Relaxed surfaces of La5IrAu2 (Pbam)

Miller indices refer to the conventional cell with roughly a = 9.2 Å, b = 12.4 Å, c = 4.2 Å. A slab's termination, or an adsorbate's site, needn't be the most stable one. Unless it was free, the lattice is the bulk crystal's, which may come from another functional.

A (100) slab (4 Au, 2 Ir and 10 La atoms), relaxed in r2SCAN with the first 6 atoms held:
16
Lattice="4.2405 0 0 0 12.3541 0 0 0 23.5245" pbc="T T F"
Au 2.12 4.005 10.137
La 0 9.834 10.787
La 2.12 0.984 11.104
La 2.12 7.161 12.421
La 0 3.657 12.738
Au 2.12 10.182 13.387
La 2.12 11.274 7.843
La 0 2.549 8.294
Au 2.12 8.379 9.189
La 0 6.117 9.339
Ir 0 -0.001 9.387
Ir 0 6.176 14.138
La 0 12.294 14.185
Au 2.12 2.202 14.336
La 0 8.726 15.231
La 2.12 5.097 15.681

A (100) slab (4 Au, 2 Ir and 10 La atoms), relaxed in r2SCAN with the first 8 atoms held:
16
Lattice="4.2405 0 0 0 12.3541 0 0 0 23.5245" pbc="T T F"
La 2.12 11.274 6.593
La 0 2.549 7.044
Au 2.12 8.379 7.939
Ir 0 -0.001 8.137
La 0 6.117 8.089
Au 2.12 4.005 8.887
La 0 9.834 9.537
La 2.12 0.984 9.854
La 2.12 7.146 11.204
La 0 3.746 11.345
Au 2.12 10.139 12.27
Au 2.12 2.195 12.932
Ir 0 6.148 12.916
La 0 12.282 12.969
La 0 8.667 14.053
La 2.12 4.996 14.411

A (100) slab with H added as an adsorbate (8 Au, 1 H, 4 Ir and 20 La atoms), relaxed in r2SCAN with the first 16 atoms held:
33
Lattice="8.481 0 0 0 12.3541 0 0 0 23.5245" pbc="T T F"
La 2.12 11.274 6.593
La 6.361 11.274 6.593
La 0 2.549 7.044
La 4.241 2.549 7.044
Au 2.12 8.379 7.939
Au 6.361 8.379 7.939
Ir 0 -0.001 8.137
Ir 4.241 -0.001 8.137
La 0 6.117 8.089
La 4.241 6.117 8.089
Au 2.12 4.005 8.887
Au 6.361 4.005 8.887
La 0 9.834 9.537
La 4.241 9.834 9.537
La 2.12 0.984 9.854
La 6.361 0.984 9.854
La 6.361 7.126 11.142
La 2.12 7.191 11.206
La 4.255 3.727 11.361
La 8.466 3.727 11.361
Au 6.361 10.131 12.226
Au 2.12 10.129 12.313
Au 2.12 2.158 12.924
Ir 4.243 6.147 12.869
Ir 8.479 6.147 12.869
Au 6.361 2.214 12.998
La 4.251 12.247 12.95
La 8.47 12.247 12.95
La 4.371 8.576 14.152
La 8.351 8.576 14.152
La 2.12 4.976 14.359
La 6.361 5.206 14.485
H 6.361 7.679 15.32

A (100) slab with H added as an adsorbate (8 Au, 1 H, 4 Ir and 20 La atoms), relaxed in r2SCAN with the first 16 atoms held:
33
Lattice="8.481 0 0 0 12.3541 0 0 0 23.5245" pbc="T T F"
La 2.12 11.274 6.593
La 6.361 11.274 6.593
La 0 2.549 7.044
La 4.241 2.549 7.044
Au 2.12 8.379 7.939
Au 6.361 8.379 7.939
Ir 0 -0.001 8.137
Ir 4.241 -0.001 8.137
La 0 6.117 8.089
La 4.241 6.117 8.089
Au 2.12 4.005 8.887
Au 6.361 4.005 8.887
La 0 9.834 9.537
La 4.241 9.834 9.537
La 2.12 0.984 9.854
La 6.361 0.984 9.854
La 2.146 7.174 11.205
La 6.335 7.173 11.204
La 0 3.767 11.35
La 4.241 3.805 11.384
Au 2.146 10.183 12.213
Au 6.336 10.183 12.21
Au 2.132 2.202 12.92
Au 6.351 2.202 12.921
Ir 0 6.178 12.889
Ir 4.241 6.169 12.948
La 0 12.29 12.878
La 4.242 12.274 13.287
La 0 8.7 13.988
La 4.241 8.813 14.137
La 2.115 5.025 14.403
La 6.367 5.026 14.404
H 4.243 10.932 15.123

A (100) slab with CO added as an adsorbate (8 Au, 1 C, 4 Ir, 20 La and 1 O atoms), relaxed in r2SCAN with the first 16 atoms held:
34
Lattice="8.481 0 0 0 12.3541 0 0 0 23.5245" pbc="T T F"
La 2.12 11.274 6.593
La 6.361 11.274 6.593
La 0 2.549 7.044
La 4.241 2.549 7.044
Au 2.12 8.379 7.939
Au 6.361 8.379 7.939
Ir 0 -0.001 8.137
Ir 4.241 -0.001 8.137
La 0 6.117 8.089
La 4.241 6.117 8.089
Au 2.12 4.005 8.887
Au 6.361 4.005 8.887
La 0 9.834 9.537
La 4.241 9.834 9.537
La 2.12 0.984 9.854
La 6.361 0.984 9.854
La 6.42 7.167 11.182
La 0.022 3.845 11.327
La 2.189 7.239 11.289
La 4.231 3.837 11.388
Au 6.248 10.431 11.709
Au 2.187 10.249 12.372
Au 1.99 2.192 12.875
Au 6.403 2.326 12.861
Ir 0.075 6.193 12.936
Ir 4.32 6.207 12.946
La 8.131 12.206 13.403
La 4.3 0.124 13.47
La 4.718 8.942 14.058
La 0.244 8.695 14.239
C 6.025 11.099 14.241
La 2.183 5.005 14.394
La 6.417 5.053 14.412
O 6.983 10.205 14.664

A (100) slab with CO added as an adsorbate (8 Au, 1 C, 4 Ir, 20 La and 1 O atoms), relaxed in r2SCAN with the first 16 atoms held:
34
Lattice="8.481 0 0 0 12.3541 0 0 0 23.5245" pbc="T T F"
La 2.12 11.274 6.593
La 6.361 11.274 6.593
La 0 2.549 7.044
La 4.241 2.549 7.044
Au 2.12 8.379 7.939
Au 6.361 8.379 7.939
Ir 0 -0.001 8.137
Ir 4.241 -0.001 8.137
La 0 6.117 8.089
La 4.241 6.117 8.089
Au 2.12 4.005 8.887
Au 6.361 4.005 8.887
La 0 9.834 9.537
La 4.241 9.834 9.537
La 2.12 0.984 9.854
La 6.361 0.984 9.854
La 2.089 7.087 11.147
La 0.045 3.854 11.342
La 6.349 7.276 11.292
La 4.335 3.868 11.375
Au 2.021 10.224 11.728
Au 6.327 10.418 12.265
Au 6.581 2.244 12.894
Au 2.214 2.359 12.86
Ir 8.472 6.221 12.94
Ir 4.227 6.261 12.933
La 4.372 0.299 13.47
La 0.45 12.321 13.459
La 3.867 9.026 13.96
La 8.44 8.887 14.148
La 2.141 5.1 14.414
La 6.37 5.089 14.398
C 1.748 10.375 14.417
O 2.733 11.334 14.464

A (100) slab with CO added as an adsorbate (8 Au, 1 C, 4 Ir, 20 La and 1 O atoms), relaxed in r2SCAN with the first 16 atoms held:
34
Lattice="8.481 0 0 0 12.3541 0 0 0 23.5245" pbc="T T F"
La 2.12 11.274 6.593
La 6.361 11.274 6.593
La 0 2.549 7.044
La 4.241 2.549 7.044
Au 2.12 8.379 7.939
Au 6.361 8.379 7.939
Ir 0 -0.001 8.137
Ir 4.241 -0.001 8.137
La 0 6.117 8.089
La 4.241 6.117 8.089
Au 2.12 4.005 8.887
Au 6.361 4.005 8.887
La 0 9.834 9.537
La 4.241 9.834 9.537
La 2.12 0.984 9.854
La 6.361 0.984 9.854
La 2.109 7.138 11.134
La 6.365 7.241 11.254
La 8.462 3.845 11.369
La 4.262 3.853 11.361
Au 2.12 10.304 11.819
Au 6.355 10.396 12.246
Au 6.36 2.216 12.897
Au 2.123 2.356 12.889
Ir 0.004 6.254 12.935
Ir 4.228 6.263 12.927
La 4.015 0.043 13.336
La 0.236 0.025 13.357
La 4.08 8.955 14.03
La 0.138 8.962 14.069
C 2.061 10.825 14.276
La 2.118 5.113 14.407
La 6.356 5.139 14.391
O 2.122 9.635 15.048

A (100) slab (8 Au, 4 Ir and 20 La atoms), relaxed in r2SCAN with the first 16 atoms held:
32
Lattice="8.481 0 0 0 12.3541 0 0 0 23.5245" pbc="T T F"
La 2.12 11.274 6.593
La 6.361 11.274 6.593
La 0 2.549 7.044
La 4.241 2.549 7.044
Au 2.12 8.379 7.939
Au 6.361 8.379 7.939
Ir 0 -0.001 8.137
Ir 4.241 -0.001 8.137
La 0 6.117 8.089
La 4.241 6.117 8.089
Au 2.12 4.005 8.887
Au 6.361 4.005 8.887
La 0 9.834 9.537
La 4.241 9.834 9.537
La 2.12 0.984 9.854
La 6.361 0.984 9.854
La 2.119 7.141 11.214
La 6.363 7.142 11.217
La 4.243 3.741 11.354
La 8.479 3.74 11.356
Au 2.12 10.131 12.27
Au 6.361 10.138 12.275
Au 2.121 2.195 12.934
Au 6.361 2.186 12.941
Ir -0.001 6.145 12.93
Ir 4.241 6.145 12.927
La 0.002 12.276 12.968
La 4.236 12.276 12.968
La 0 8.67 14.062
La 4.244 8.669 14.06
La 2.121 5 14.423
La 6.359 4.995 14.421

A (100) slab with O added as an adsorbate (8 Au, 4 Ir, 20 La and 1 O atoms), relaxed in r2SCAN with the first 16 atoms held:
33
Lattice="8.481 0 0 0 12.3541 0 0 0 23.5245" pbc="T T F"
La 2.12 11.274 6.593
La 6.361 11.274 6.593
La 0 2.549 7.044
La 4.241 2.549 7.044
Au 2.12 8.379 7.939
Au 6.361 8.379 7.939
Ir 0 -0.001 8.137
Ir 4.241 -0.001 8.137
La 0 6.117 8.089
La 4.241 6.117 8.089
Au 2.12 4.005 8.887
Au 6.361 4.005 8.887
La 0 9.834 9.537
La 4.241 9.834 9.537
La 2.12 0.984 9.854
La 6.361 0.984 9.854
La 2.122 7.116 11.135
La 6.361 7.223 11.21
La 0.018 3.718 11.363
La 4.229 3.718 11.365
Au 2.128 10.136 12.179
Au 6.369 10.172 12.232
Ir 4.281 6.119 12.821
Ir 8.446 6.118 12.815
Au 6.366 2.14 12.933
La 0.02 12.233 12.921
La 4.232 12.229 12.916
Au 2.122 2.188 12.995
La 0.196 8.536 14.231
La 4.04 8.54 14.236
La 6.363 4.943 14.346
La 2.121 5.394 14.544
O 2.12 7.677 15.103

A (100) slab with OH added as an adsorbate (8 Au, 1 H, 4 Ir, 20 La and 1 O atoms), relaxed in r2SCAN with the first 16 atoms held:
34
Lattice="8.481 0 0 0 12.3541 0 0 0 23.5245" pbc="T T F"
La 2.12 11.274 6.593
La 6.361 11.274 6.593
La 0 2.549 7.044
La 4.241 2.549 7.044
Au 2.12 8.379 7.939
Au 6.361 8.379 7.939
Ir 0 -0.001 8.137
Ir 4.241 -0.001 8.137
La 0 6.117 8.089
La 4.241 6.117 8.089
Au 2.12 4.005 8.887
Au 6.361 4.005 8.887
La 0 9.834 9.537
La 4.241 9.834 9.537
La 2.12 0.984 9.854
La 6.361 0.984 9.854
La 6.361 7.141 11.152
La 2.12 7.189 11.198
La 4.259 3.723 11.36
La 8.463 3.723 11.36
Au 6.361 10.13 12.245
Au 2.12 10.144 12.285
Au 2.12 2.162 12.926
Ir 0.002 6.155 12.861
Ir 4.239 6.155 12.861
Au 6.361 2.212 13.004
La 4.251 12.25 12.951
La 8.471 12.25 12.951
La 4.345 8.591 14.168
La 8.377 8.591 14.168
La 2.12 4.986 14.356
La 6.361 5.256 14.5
O 6.361 7.709 15.439
H 6.361 7.862 16.394

A (100) slab (8 Au, 4 Ir and 20 La atoms), relaxed in r2SCAN+rVV10:
32
Lattice="4.2111 0 0 0 12.302 0 0 0 32.5878" pbc="T T F"
La 2.106 11.126 7.84
La 0 2.498 8.228
La 0 6.135 9.18
Au 2.106 8.363 9.292
Ir 0 12.263 9.355
Au 2.106 3.981 10.007
La 0 9.87 10.931
La 2.106 0.938 11.053
La 2.106 7.107 12.344
La 0 3.664 12.587
Au 2.106 10.192 13.433
Ir 0 6.156 13.989
La 0 0.079 14.061
Au 2.106 2.214 14.626
La 0 8.662 15.346
La 2.106 5.161 15.615
La 2.106 11.312 16.973
La 0 2.511 17.241
Au 2.106 8.365 17.962
La 0 6.23 18.527
Ir 0 0.005 18.599
Au 2.106 4.041 19.155
La 0 9.815 20.001
La 2.106 0.956 20.244
La 2.106 7.089 21.535
La 0 3.719 21.657
Au 2.106 10.132 22.581
Ir 0 6.112 23.233
Au 2.106 2.212 23.296
La 0 12.286 23.408
La 0 8.649 24.36
La 2.106 4.975 24.748

A (110) slab (8 Au, 4 Ir and 20 La atoms), relaxed in r2SCAN+rVV10 with the first 14 atoms held:
32
Lattice="4.2111 0 0 0 15.3021 0 0 0 29.8956" pbc="T T F"
Ir 0 0.467 12.207
Ir 0 8.118 12.207
La 0 12.96 12.663
La 2.106 9.872 12.96
Au 2.106 4.499 14.024
La 2.106 0.674 14.105
La 0 6.86 14.759
Au 2.106 12.972 15.136
La 0 3.173 15.865
La 0 10.824 15.865
Au 2.106 8.676 16.594
La 0 14.788 16.971
La 2.106 5.672 17.626
Au 2.106 1.847 17.706
La 0 4.91 8.077
Au 2.106 7.114 8.44
La 0 12.962 8.917
La 0 9.192 9.594
Au 2.106 3.572 9.673
La 2.106 0.51 10.245
Au 2.106 11.576 10.405
La 2.106 6.37 11.406
La 0 3.293 11.915
La 2.106 11.854 18.697
La 0 8.677 19.004
Ir 0 5.909 19.593
La 0 3.07 19.725
Ir 0 13.474 19.651
La 2.106 15.136 20.455
Au 2.106 9.646 21.066
La 2.106 6.449 21.399
La 0 11.647 21.892

A (021) slab (12 Au, 6 Ir and 30 La atoms), relaxed in r2SCAN+rVV10:
48
Lattice="9.1003 0 0 0 14.9088 0 0 0 25.4474" pbc="T T F"
La 1.352 0.762 8.09
La 3.198 8.216 8.09
La 1.337 4.76 8.195
La 3.213 12.214 8.195
Au 4.567 5.601 8.914
Au 9.084 13.055 8.914
La 4.961 2.611 9.188
Ir 8.924 2.716 9.212
La 8.69 10.066 9.188
Ir 4.726 10.171 9.212
Au 0.729 7.272 9.827
Au 3.821 14.726 9.827
La 7.525 0.543 10.349
La 6.126 7.998 10.349
La 7.728 4.763 10.669
La 5.922 12.217 10.669
La 1.617 2.322 11.496
La 3.115 5.681 11.49
La 2.933 9.776 11.496
La 1.435 13.136 11.49
Au 5.164 3.301 12.141
Au 8.486 10.755 12.141
Ir 0 0.318 12.724
La 4.55 0.318 12.724
La 0 7.772 12.724
Ir 4.55 7.772 12.724
Au 0.614 4.789 13.307
Au 3.936 12.243 13.307
La 7.665 2.409 13.957
La 6.168 5.768 13.951
La 5.986 9.863 13.957
La 7.483 13.222 13.951
La 3.178 3.327 14.778
La 1.372 10.782 14.778
La 1.576 0.092 15.099
La 2.975 7.546 15.099
Au 5.279 0.818 15.62
Au 8.372 8.272 15.62
Ir 4.374 5.373 16.236
Ir 0.176 12.828 16.236
La 0.411 5.479 16.259
La 4.14 12.933 16.259
Au 0.016 2.489 16.534
Au 4.534 9.944 16.534
La 5.888 3.33 17.253
La 7.763 10.784 17.253
La 5.902 7.328 17.357
La 7.749 14.782 17.357

A (211) slab (16 Au, 8 Ir and 40 La atoms), relaxed in r2SCAN+rVV10 with the first 28 atoms held:
64
Lattice="12.3995 0 0 2.8603 12.6843 0 0 0 27.6298" pbc="T T F"
Au 5.277 7.57 11.8
La 12.179 6.249 12.138
La 8.582 7.882 12.074
Au 11.477 9.345 12.245
La 4.296 1.484 12.293
La 3.339 5.213 12.316
Ir 9.539 5.213 12.316
La 2.383 8.941 12.34
Au 7.601 1.081 12.387
La 6.899 4.176 12.494
La 10.496 2.544 12.559
Au 1.402 2.855 12.833
La 5.98 10.349 13.168
Ir 3.339 11.178 13.815
La 9.539 11.178 13.815
La 13.099 12.008 14.462
Au 2.417 6.817 14.797
La 9.319 5.496 15.135
La 5.722 7.129 15.071
Au 8.617 8.592 15.243
La 1.436 0.731 15.29
Ir 6.679 4.46 15.314
La 12.879 4.46 15.314
La 11.922 8.188 15.337
Au 4.741 0.328 15.385
La 4.039 3.423 15.492
La 7.636 1.791 15.556
Au 10.941 2.102 15.83
La 14.557 12.596 7.971
La 3.446 0.92 8.542
La 2.596 6.918 8.962
Au 8.3 8.075 9.099
La 11.565 8.623 9.105
La 9.743 5.071 9.423
La 5.997 5.888 9.425
Ir 12.435 6.05 9.363
La 5.232 9.564 9.375
La 7.15 2.049 9.512
Au 14.504 10.069 9.484
Au 10.381 1.93 9.6
La 0.839 3.376 9.642
Au 4.185 3.525 9.904
La 8.829 11.048 10.13
Ir 6.262 11.894 10.704
La 12.355 11.892 10.897
La 0.737 0.002 11.368
La 3.148 9.731 16.345
Ir 12.897 10.441 16.945
La 6.851 10.419 17.045
La 10.256 11.378 17.345
Au 11.893 6.152 17.785
La 2.719 6.259 17.932
Au 5.517 7.728 17.967
Au 4.582 12.383 18.097
La 10.942 0.091 18.236
La 10.185 3.714 18.221
La 6.326 4.578 18.194
La 8.899 7.513 18.192
Ir 3.685 3.638 18.259
Au 7.889 1.625 18.538
La 4.658 1.078 18.551
La 1.142 2.802 18.71
La 12.071 8.942 19.234
Ir 9.404 9.783 19.278

A (120) slab (12 Au, 6 Ir and 30 La atoms), relaxed in r2SCAN+rVV10 with the first 20 atoms held:
48
Lattice="4.2111 0 0 0 21.9681 0 0 0 30.2267" pbc="T T F"
La 2.106 19.351 12.215
La 2.106 9.405 12.916
La 0 0.325 13.042
Ir 0 11.309 13.042
La 2.106 13.214 13.168
La 2.106 3.268 13.87
La 0 6.592 14.225
Au 2.106 16.862 14.187
Au 2.106 21.656 15.22
La 0 19.185 15.313
Ir 0 4.095 15.59
La 0 15.079 15.59
La 0 10.973 15.868
Au 2.106 8.502 15.961
La 0 1.598 16.956
Au 2.106 13.296 16.993
La 2.106 4.922 17.311
La 2.106 16.944 18.012
La 0 7.865 18.138
Ir 0 18.849 18.138
La 2.106 2.457 7.635
La 2.106 6.072 7.89
Ir 0 4.26 7.998
La 0 14.948 8.358
La 2.106 17.978 8.668
La 0 21.356 9.384
Au 2.106 9.253 9.549
La 0 11.556 10.185
Au 2.106 14.054 10.203
Ir 0 18.579 10.388
La 0 7.334 10.566
La 0 3.514 10.705
Au 2.106 1.107 10.788
La 0 16.092 11.876
Au 2.106 5.731 12.007
La 2.106 20.771 18.364
La 2.106 10.829 19.102
Au 2.106 2.587 19.33
La 0 14.136 19.322
Au 2.106 7.363 20.332
La 0 4.958 20.496
La 0 0.988 20.806
Ir 0 11.718 20.845
Au 2.106 15.857 20.904
La 0 18.352 20.948
Au 2.106 20.668 21.391
La 0 9.001 21.894
La 2.106 12.855 22.314

A (010) slab (8 Au, 4 Ir and 20 La atoms), relaxed in r2SCAN+rVV10:
32
Lattice="4.2111 0 0 0 9.1003 0 0 0 39.152" pbc="T T F"
La 0 1.771 7.863
Au 2.106 3.792 8.689
La 2.106 7.376 8.91
Ir 0 8.937 9.977
La 0 4.816 10.623
La 2.106 1.497 11.021
Au 2.106 5.215 12.712
La 0 7.827 12.728
La 0 3.158 14.017
Au 2.106 0.646 14.225
La 2.106 6.171 15.601
La 0 0.03 16.422
Ir 0 4.485 16.555
La 2.106 2.855 17.528
Au 2.106 8.393 18.597
La 0 5.834 19.026
La 0 1.284 20.126
Au 2.106 3.843 20.555
La 2.106 7.405 21.624
Ir 0 9.035 22.597
La 0 4.58 22.73
La 2.106 1.621 23.551
Au 2.106 5.196 24.927
La 0 7.708 25.135
Au 2.106 0.665 26.44
La 0 3.277 26.424
La 2.106 6.047 28.131
La 0 0.266 28.529
Ir 0 4.386 29.175
La 2.106 2.826 30.242
Au 2.106 8.342 30.463
La 0 6.321 31.289

A (231) slab (20 Au, 10 Ir and 50 La atoms), relaxed in r2SCAN+rVV10 with the first 32 atoms held:
80
Lattice="12.3995 0 0 -3.8186 15.4047 0 0 0 28.2892" pbc="T T F"
Ir 0 14.736 11.831
La 6.2 14.736 11.831
La 6.459 0.356 12.07
La 3.119 5.592 12.146
Au 11.956 1.705 12.272
La 2.862 1.885 12.646
Au 7.601 9.042 12.756
La 4.296 9.451 12.826
Ir 0.479 6.104 13.065
La 6.679 6.104 13.065
La 9.062 2.757 13.303
Au 5.756 3.165 13.374
La -1.903 10.323 13.484
Au 1.402 10.503 13.857
La 10.238 6.616 13.984
La 6.899 11.852 14.06
Ir -2.86 12.876 14.299
La 3.339 12.876 14.299
La -0.22 13.901 14.538
La 0.259 3.731 14.614
Au 5.277 15.249 14.741
La 0.002 0.024 15.114
Au 4.741 7.182 15.224
La 1.436 7.591 15.295
La 3.819 4.244 15.533
Ir 10.018 4.244 15.533
La 6.201 0.896 15.771
Au 2.896 1.305 15.842
La 7.636 8.463 15.952
Au -1.459 8.643 16.325
La 7.378 4.756 16.452
La 4.039 9.992 16.528
La -0.579 10.146 8.196
Au 1.387 12.533 8.24
La 2.29 6.092 8.477
La 4.008 14.127 8.742
Au -0.514 7.137 8.898
La 3.434 10.214 9.05
La 4.154 0.111 9.102
Au 7.191 14.185 9.159
Ir 6.779 1.154 9.424
La 0.261 1.325 9.428
La 9.213 2.448 9.371
La 6.043 7.269 9.584
Au 2.451 3.408 9.933
La 5.666 3.623 10.198
La 7.108 11.152 10.286
Ir 3.49 7.836 10.456
La 9.397 7.914 10.548
Au -2.057 10.846 10.545
La -0.546 4.603 10.856
Au 8.523 4.997 10.913
La 0.903 12.147 11.169
Au 4.277 12.302 11.342
La 0.796 8.406 11.358
La -2.666 13.715 11.506
La 0.469 10.983 16.657
Ir 6.655 11 16.863
La 9.229 12.074 17.086
La 9.771 1.908 17.202
Au 2.377 13.441 17.328
La 5.557 13.562 17.496
Au 1.856 5.269 17.671
La -1.327 5.759 17.672
Au 8.341 15.017 18.045
Ir 7.163 2.513 18.144
La 1.287 2.27 18.261
La 4.71 6.705 18.346
La -0.542 14.489 18.302
Au 7.873 6.994 18.676
La 4.511 3.145 18.981
La 10.131 8.973 19.121
Ir 3.631 9.134 19.154
La 1.188 7.866 19.257
Au -0.581 11.416 19.372
La 6.34 9.917 19.488
La 6.522 0.269 19.65
La 2.522 11.539 19.791
La 8.169 4.354 20.038
Ir 3.8 0.874 20.083
